Relaxed structures: F-43m BN(100) on R-3m NaErS2(10-14)

10 cells of BN(100) on 2 of NaErS2(10-14), with [02-1] along [1-210]; the film is strained by −1.5% and −3.0% in the plane and +1.1% along its normal. The learned potential PET-MAD placed the film on the substrate, for up to three pairs of terminations. DFT then relaxed up to 6 Å on each side of the interface, with the rest of the substrate held and the rest of the film rigid, and the same atoms of each slab alone.

The interface (80 B, 14 Er, 80 N, 14 Na and 28 S atoms), relaxed in r2SCAN+rVV10:
216
Lattice="7.828 0 0 0 7.9543 0 0 0 46.08" pbc="T T F"
S 1.96 6.401 6.665
S 5.874 6.401 6.665
Na 0.003 4.329 6.791
Na 3.917 4.329 6.791
S 1.958 2.152 6.872
S 5.872 2.152 6.872
Er 0.001 0.222 6.959
Er 3.915 0.222 6.959
S 0 0.381 9.604
S 3.914 0.381 9.604
Er 1.957 2.307 9.605
Er 5.871 2.307 9.605
Na 1.956 6.241 9.597
Na 5.87 6.241 9.597
S -0.001 4.182 9.697
S 3.913 4.182 9.697
S 1.957 2.354 12.372
S 5.871 2.354 12.372
Na 0 0.251 12.451
Na 3.914 0.251 12.451
Er 0 4.228 12.451
Er 3.914 4.228 12.451
S 1.957 6.102 12.531
S 5.871 6.102 12.531
Na 1.957 2.177 15.241
Na 5.871 2.177 15.241
S 0 4.28 15.162
S 3.914 4.28 15.162
Er 1.957 6.154 15.241
Er 5.871 6.154 15.241
S 0 0.073 15.32
S 3.914 0.073 15.32
Er 0 0.125 18.03
Er 3.914 0.125 18.03
Na 0 4.103 18.03
Na 3.914 4.103 18.03
S 1.957 6.206 17.951
S 5.871 6.206 17.951
S 1.957 1.999 18.109
S 5.871 1.999 18.109
S 3.923 0.18 20.746
S 7.813 0.169 20.701
Er 1.975 2.104 20.812
Er 5.863 2.092 20.804
Na 1.994 5.954 20.795
Na 5.8 5.986 20.79
S 3.936 3.88 20.991
S 7.797 3.941 21.07
Na 7.774 7.779 23.335
S 1.942 1.961 23.414
S 5.558 5.78 23.643
Na 3.747 7.774 23.621
S 5.974 1.984 23.672
S 2.009 5.562 23.745
Er 0.023 3.901 23.903
Er 3.932 3.686 24.106
B 6.295 2.666 25.542
B 1.862 4.834 25.525
B 5.048 6.104 25.516
B 3.24 1.299 25.848
B 0.198 7.7 25.878
N 7.566 2.585 26.108
N 0.612 4.9 26.14
N 3.827 6.508 26.133
N 6.822 0.14 26.207
N 4.464 0.942 26.198
N 5.239 3.321 26.158
N 2.919 4.154 26.154
N 1.4 7.322 26.238
N 2.103 1.764 26.307
N 6.1 5.695 26.307
B 7.222 1.364 27.094
B 4.854 2.156 27.124
B 2.51 2.989 27.122
B 0.18 3.745 27.064
B 5.687 4.521 27.114
B 3.386 5.346 27.074
B 0.983 6.098 27.115
B 4.128 7.655 27.092
B 1.755 0.558 27.18
B 6.443 6.857 27.155
N 2.942 0.132 28.044
N 0.565 0.971 28.042
N 6.051 1.745 28.017
N 3.704 2.57 28.038
N 1.343 3.346 28.027
N 6.851 4.119 28.029
N 4.501 4.912 28.041
N 2.172 5.725 28.011
N 7.64 6.495 28.049
N 5.29 7.325 28.051
B 5.668 0.552 28.946
B 3.325 1.35 28.943
B 0.97 2.155 28.946
B 6.456 2.941 28.94
B 4.105 3.742 28.949
B 1.758 4.532 28.934
B 7.238 5.31 28.947
B 4.889 6.119 28.946
B 2.545 6.91 28.943
B 0.188 7.705 28.951
N 6.845 0.153 29.856
N 4.496 0.948 29.856
N 2.148 1.744 29.856
N 7.627 2.539 29.856
N 5.279 3.334 29.856
N 2.931 4.13 29.856
N 0.582 4.925 29.856
N 6.062 5.721 29.856
N 3.714 6.516 29.856
N 1.365 7.312 29.856
B 1.756 0.55 30.767
B 7.236 1.346 30.767
B 4.888 2.141 30.767
B 2.539 2.937 30.767
B 0.191 3.732 30.767
B 5.67 4.528 30.767
B 3.322 5.323 30.767
B 0.974 6.119 30.767
B 6.453 6.914 30.767
B 4.105 7.709 30.767
N 2.931 0.153 31.681
N 0.582 0.948 31.681
N 6.062 1.744 31.681
N 3.714 2.539 31.681
N 1.365 3.334 31.681
N 6.845 4.13 31.681
N 4.496 4.925 31.681
N 2.148 5.721 31.681
N 7.627 6.516 31.681
N 5.279 7.312 31.681
B 5.67 0.55 32.592
B 3.322 1.346 32.592
B 0.974 2.141 32.592
B 6.453 2.937 32.592
B 4.105 3.732 32.592
B 1.756 4.528 32.592
B 7.236 5.323 32.592
B 4.888 6.119 32.592
B 2.539 6.914 32.592
B 0.191 7.709 32.592
N 6.845 0.153 33.506
N 4.496 0.948 33.506
N 2.148 1.744 33.506
N 7.627 2.539 33.506
N 5.279 3.334 33.506
N 2.931 4.13 33.506
N 0.582 4.925 33.506
N 6.062 5.721 33.506
N 3.714 6.516 33.506
N 1.365 7.312 33.506
B 1.756 0.55 34.416
B 7.236 1.346 34.416
B 4.888 2.141 34.416
B 2.539 2.937 34.416
B 0.191 3.732 34.416
B 5.67 4.528 34.416
B 3.322 5.323 34.416
B 0.974 6.119 34.416
B 6.453 6.914 34.416
B 4.105 7.709 34.416
N 2.931 0.153 35.33
N 0.582 0.948 35.33
N 6.062 1.744 35.33
N 3.714 2.539 35.33
N 1.365 3.334 35.33
N 6.845 4.13 35.33
N 4.496 4.925 35.33
N 2.148 5.721 35.33
N 7.627 6.516 35.33
N 5.279 7.312 35.33
B 5.671 0.551 36.229
B 3.323 1.346 36.227
B 0.974 2.142 36.229
B 6.454 2.937 36.227
B 4.106 3.733 36.229
B 1.757 4.528 36.227
B 7.237 5.323 36.229
B 4.889 6.119 36.227
B 2.54 6.914 36.229
B 0.192 7.71 36.227
N 6.855 0.149 37.146
N 4.487 0.951 37.146
N 2.158 1.74 37.146
N 7.618 2.542 37.146
N 5.289 3.331 37.146
N 2.922 4.133 37.146
N 0.592 4.921 37.146
N 6.053 5.724 37.146
N 3.723 6.512 37.146
N 1.356 7.315 37.146
B 1.758 0.551 38.06
B 7.237 1.346 38.058
B 4.89 2.142 38.06
B 2.54 2.937 38.058
B 0.193 3.733 38.06
B 5.671 4.527 38.058
B 3.324 5.324 38.06
B 0.974 6.118 38.058
B 6.455 6.915 38.06
B 4.105 7.709 38.058
N 2.933 0.159 38.98
N 0.583 0.945 38.982
N 6.064 1.75 38.98
N 3.714 2.536 38.982
N 1.367 3.341 38.98
N 6.845 4.127 38.982
N 4.498 4.932 38.98
N 2.148 5.718 38.982
N 7.629 6.523 38.98
N 5.279 7.309 38.982
B 5.67 0.553 39.376
B 0.973 2.144 39.376
B 4.104 3.735 39.376
B 7.235 5.326 39.376
B 2.539 6.917 39.376

The strained slab of F-43m BN(100) alone (80 B and 80 N atoms), relaxed in r2SCAN+rVV10:
160
Lattice="7.828 0 0 0 7.9543 0 0 0 28" pbc="T T F"
N 4.809 1.157 6.728
N 0.114 2.75 6.728
N 3.245 4.338 6.726
N 6.377 5.933 6.728
N 1.68 7.521 6.726
B 4.503 0.224 7.665
B 1.986 0.5 7.662
B 7.637 1.815 7.664
B 5.12 2.089 7.665
B 2.939 3.405 7.662
B 0.42 3.684 7.663
B 6.072 5 7.664
B 3.554 5.271 7.662
B 1.375 6.587 7.662
B 6.685 6.865 7.664
N 3.244 0.366 8.525
N 0.898 1.156 8.52
N 6.38 1.955 8.527
N 4.029 2.747 8.517
N 1.679 3.546 8.524
N 7.159 4.34 8.52
N 4.813 5.14 8.527
N 2.463 5.926 8.517
N 0.116 6.724 8.524
N 5.594 7.521 8.517
B 6.005 0.754 9.441
B 3.627 1.559 9.443
B 1.307 2.346 9.44
B 6.757 3.152 9.445
B 4.441 3.936 9.437
B 2.063 4.739 9.444
B 7.571 5.527 9.443
B 5.191 6.335 9.445
B 2.871 7.118 9.437
B 0.493 7.921 9.443
N 7.163 0.363 10.361
N 4.818 1.157 10.352
N 2.466 1.954 10.359
N 0.12 2.748 10.352
N 5.596 3.545 10.36
N 3.255 4.338 10.351
N 0.903 5.135 10.36
N 6.381 5.93 10.352
N 4.028 6.728 10.358
N 1.686 7.521 10.35
B 2.076 0.76 11.262
B 7.555 1.556 11.262
B 5.207 2.351 11.262
B 2.858 3.147 11.262
B 0.51 3.942 11.262
B 5.989 4.737 11.262
B 3.641 5.533 11.262
B 1.293 6.328 11.262
B 6.772 7.124 11.262
B 4.424 7.919 11.262
N 3.25 0.363 12.176
N 0.901 1.158 12.176
N 6.381 1.953 12.176
N 4.033 2.749 12.176
N 1.684 3.544 12.176
N 7.164 4.34 12.176
N 4.815 5.135 12.176
N 2.467 5.931 12.176
N 0.119 6.726 12.176
N 5.598 7.522 12.176
B 5.989 0.76 13.087
B 3.641 1.556 13.087
B 1.293 2.351 13.087
B 6.772 3.147 13.087
B 4.424 3.942 13.087
B 2.076 4.737 13.087
B 7.555 5.533 13.087
B 5.207 6.328 13.087
B 2.858 7.124 13.087
B 0.51 7.919 13.087
N 7.164 0.363 14.001
N 4.815 1.158 14.001
N 2.467 1.953 14.001
N 0.119 2.749 14.001
N 5.598 3.544 14.001
N 3.25 4.34 14.001
N 0.901 5.135 14.001
N 6.381 5.931 14.001
N 4.033 6.726 14.001
N 1.684 7.522 14.001
B 2.076 0.76 14.912
B 7.555 1.556 14.912
B 5.207 2.351 14.912
B 2.858 3.147 14.912
B 0.51 3.942 14.912
B 5.989 4.737 14.912
B 3.641 5.533 14.912
B 1.293 6.328 14.912
B 6.772 7.124 14.912
B 4.424 7.919 14.912
N 3.25 0.363 15.826
N 0.901 1.158 15.826
N 6.381 1.953 15.826
N 4.033 2.749 15.826
N 1.684 3.544 15.826
N 7.164 4.34 15.826
N 4.815 5.135 15.826
N 2.467 5.931 15.826
N 0.119 6.726 15.826
N 5.598 7.522 15.826
B 5.989 0.76 16.736
B 3.641 1.556 16.736
B 1.293 2.351 16.736
B 6.772 3.147 16.736
B 4.424 3.942 16.736
B 2.076 4.737 16.736
B 7.555 5.533 16.736
B 5.207 6.328 16.736
B 2.858 7.124 16.736
B 0.51 7.919 16.736
N 4.815 1.158 17.649
N 0.118 2.748 17.649
N 3.249 4.339 17.649
N 6.38 5.93 17.649
N 1.684 7.521 17.649
N 7.164 0.362 17.655
N 2.467 1.953 17.655
N 5.598 3.544 17.655
N 0.901 5.135 17.655
N 4.032 6.726 17.655
B 2.071 0.744 18.544
B 7.561 1.572 18.544
B 5.202 2.335 18.544
B 2.864 3.163 18.544
B 0.506 3.926 18.544
B 5.995 4.753 18.544
B 3.637 5.517 18.544
B 1.299 6.344 18.544
B 6.768 7.108 18.544
B 4.43 7.935 18.544
N 3.249 0.362 19.483
N 0.901 1.158 19.476
N 6.381 1.953 19.483
N 4.033 2.748 19.476
N 1.684 3.544 19.483
N 7.164 4.339 19.476
N 4.815 5.135 19.483
N 2.467 5.93 19.476
N 0.118 6.725 19.483
N 5.598 7.521 19.476
B 0.262 0.05 20.32
B 6.235 0.676 20.319
B 3.393 1.641 20.32
B 1.538 2.267 20.319
B 6.524 3.232 20.32
B 4.669 3.858 20.319
B 1.828 4.822 20.32
B 7.801 5.449 20.319
B 4.959 6.413 20.32
B 3.104 7.04 20.319
N 7.163 0.364 21.288
N 2.466 1.955 21.288
N 5.597 3.546 21.288
N 0.9 5.137 21.288
N 4.031 6.728 21.288
